Relaxed structures from a DFT study of the reaction Al(C2H5)3* → Al(C2H5)2* + C2H5* on Al-terminated RuAl(100) precovered with 1.9 tmm per nm²

They can include metastable forms and reference structures, such as a clean host or a free molecule. Learned potentials proposed many of the starting structures, and made any amorphous part.

A slab (Al48C8H12Ru36), relaxed in rev-vdW-DF2 with the first 48 atoms held:
104
Lattice="10.7907 0 0 -4.1503 9.9606 0 0 0 27.5" pbc="T T F"
Al 0 0 6
Al 4.15 0.83 6
Al 8.3 1.66 6
Al 1.66 2.49 6
Al 5.81 3.32 6
Al -0.83 4.15 6
Al 3.32 4.98 6
Al 7.471 5.81 6
Al 0.83 6.64 6
Al 4.98 7.471 6
Al -1.66 8.3 6
Al 2.49 9.131 6
Ru 2.075 0.415 7.496
Ru 6.225 1.245 7.496
Ru -0.415 2.075 7.496
Ru 3.735 2.905 7.496
Ru 7.886 3.735 7.496
Ru 1.245 4.565 7.496
Ru 5.395 5.395 7.496
Ru -1.245 6.225 7.496
Ru 2.905 7.056 7.496
Ru 7.055 7.886 7.496
Ru 0.415 8.716 7.496
Ru 4.565 9.546 7.496
Al 0 0 8.993
Al 4.15 0.83 8.993
Al 8.3 1.66 8.993
Al 1.66 2.49 8.993
Al 5.81 3.32 8.993
Al -0.83 4.15 8.993
Al 3.32 4.98 8.993
Al 7.471 5.81 8.993
Al 0.83 6.64 8.993
Al 4.98 7.471 8.993
Al -1.66 8.3 8.993
Al 2.49 9.131 8.993
Ru 2.075 0.415 10.489
Ru 6.225 1.245 10.489
Ru -0.415 2.075 10.489
Ru 3.735 2.905 10.489
Ru 7.886 3.735 10.489
Ru 1.245 4.565 10.489
Ru 5.395 5.395 10.489
Ru -1.245 6.225 10.489
Ru 2.905 7.056 10.489
Ru 7.055 7.886 10.489
Ru 0.415 8.716 10.489
Ru 4.565 9.546 10.489
Al 10.774 0.019 11.986
Al 4.171 0.846 11.99
Al 8.284 1.618 12.002
Al 1.665 2.507 11.98
Al 5.8 3.307 11.984
Al -0.814 4.138 11.975
Al 3.296 4.962 11.979
Al 7.463 5.825 11.956
Al 0.836 6.648 11.97
Al 4.985 7.479 11.972
Al -1.65 8.276 11.975
Al 2.501 9.155 11.994
Ru 2.09 0.389 13.442
Ru 7.89 3.703 13.442
Ru 5.38 5.378 13.499
Ru -1.236 6.196 13.491
Ru 2.911 7.056 13.509
Ru 7.071 7.938 13.525
Ru 0.395 8.749 13.537
Ru 6.188 1.279 13.607
Ru -0.452 2.086 13.556
Ru 3.787 2.897 13.578
Ru 1.196 4.567 13.56
Ru 4.614 9.546 13.576
Al 1.66 2.474 14.715
Al 7.468 5.813 14.678
Al 3.304 4.968 14.79
Al 0.817 6.662 14.773
Al 5.009 7.456 14.788
Al 2.49 9.142 14.773
Al -1.647 8.223 14.925
Al 0.126 0.066 15.014
Al 4.044 0.822 15.035
Al 8.292 1.606 14.964
Al 5.925 3.377 15.033
Al -0.955 4.141 15.022
C 0.843 0.228 17.054
C 3.35 0.681 17.075
C 8.238 1.751 17.094
C 6.621 3.615 17.059
C -1.653 4.052 17.06
C -1.68 8.331 17.056
C 7.997 3.154 17.161
C -1.93 9.733 17.151
H 6.475 4.671 17.328
H 7.412 1.098 17.399
H 0.702 1.277 17.354
H 9.218 1.403 17.431
H 3.126 1.71 17.389
H -1.867 5.088 17.356
H -2.498 7.67 17.366
H -0.694 7.986 17.386
H 4.239 0.298 17.599
H 5.921 2.975 17.618
H -0.771 3.673 17.6
H 6.785 9.535 17.598
